Relaxed structures: Fm-3m HfO2(110) on F-43m CdSe(110)

3 cells of HfO2(110) on 2 of CdSe(110), with [1-1-2] along [001]; the film is strained by −1.0% and −1.0% in the plane and +1.0% along its normal. The learned potential PET-MAD placed the film on the substrate, for up to three pairs of terminations. DFT then relaxed up to 6 Å on each side of the interface, with the rest of the substrate held and the rest of the film rigid, and the same atoms of each slab alone.

The strained slab of Fm-3m HfO2(110) alone (33 Hf and 66 O atoms), relaxed in r2SCAN+rVV10:
99
Lattice="0 6.1109 0 -8.6421 0 0 0 0 32" pbc="T T F"
O -4.602 0.566 6.903
O -7.483 2.603 6.903
O -1.721 4.64 6.904
O -0.231 0.637 6.965
O -3.111 2.674 6.965
O -5.992 4.711 6.965
Hf -6.7 0.654 7.226
Hf -0.938 2.691 7.226
Hf -3.819 4.729 7.226
Hf -3.846 1.635 8.555
Hf -6.727 3.672 8.555
Hf -0.966 5.708 8.556
O -5.956 1.706 8.788
O -1.645 1.693 8.812
O -4.525 3.73 8.812
O -0.195 3.743 8.789
O -7.406 5.767 8.812
O -3.076 5.78 8.789
O -0.581 0.142 10.609
O -3.462 2.179 10.609
O -6.342 4.216 10.609
O -4.9 0.146 10.734
O -7.78 2.183 10.734
O -2.019 4.22 10.733
Hf -6.938 0.319 10.766
Hf -1.176 2.356 10.766
Hf -4.057 4.393 10.766
O -6.207 1.353 12.475
Hf -4.042 1.359 12.475
O -1.877 1.365 12.475
Hf -6.923 3.396 12.475
O -4.757 3.402 12.475
O -0.446 3.389 12.475
O -7.638 5.439 12.475
O -3.326 5.426 12.475
Hf -1.162 5.433 12.475
Hf -6.923 0.341 14.275
O -4.757 0.346 14.274
O -0.446 0.334 14.274
O -7.638 2.383 14.274
O -3.326 2.371 14.274
Hf -1.162 2.378 14.275
O -6.207 4.408 14.274
Hf -4.042 4.415 14.275
O -1.877 4.42 14.274
O -6.207 1.353 16.074
Hf -4.042 1.359 16.075
O -1.877 1.365 16.074
Hf -6.923 3.396 16.075
O -4.757 3.402 16.074
O -0.446 3.389 16.074
O -7.638 5.439 16.074
O -3.326 5.426 16.074
Hf -1.162 5.433 16.075
Hf -6.923 0.341 17.874
O -4.757 0.346 17.874
O -0.446 0.334 17.874
O -7.638 2.383 17.874
O -3.326 2.371 17.874
Hf -1.162 2.378 17.874
O -6.207 4.408 17.874
Hf -4.042 4.415 17.874
O -1.877 4.42 17.874
O -6.207 1.353 19.673
Hf -4.042 1.359 19.674
O -1.877 1.365 19.674
Hf -6.923 3.396 19.674
O -4.757 3.402 19.674
O -0.446 3.389 19.673
O -7.638 5.439 19.674
O -3.326 5.426 19.673
Hf -1.162 5.433 19.674
Hf -6.924 0.344 21.404
Hf -1.162 2.381 21.404
Hf -4.043 4.418 21.404
O -0.435 0.349 21.474
O -4.747 0.36 21.477
O -7.628 2.397 21.477
O -3.315 2.386 21.474
O -6.196 4.423 21.474
O -1.866 4.434 21.477
O -6.21 1.347 23.269
O -1.891 1.343 23.272
O -4.771 3.38 23.272
O -0.448 3.383 23.269
O -7.652 5.417 23.272
O -3.329 5.42 23.269
Hf -4.045 1.351 23.44
Hf -6.926 3.388 23.44
Hf -1.165 5.425 23.44
Hf -6.929 0.333 24.857
Hf -1.168 2.369 24.857
Hf -4.048 4.407 24.857
O -4.785 0.307 25.11
O -0.42 0.366 25.118
O -7.666 2.344 25.11
O -3.301 2.403 25.118
O -6.182 4.44 25.118
O -1.904 4.381 25.11
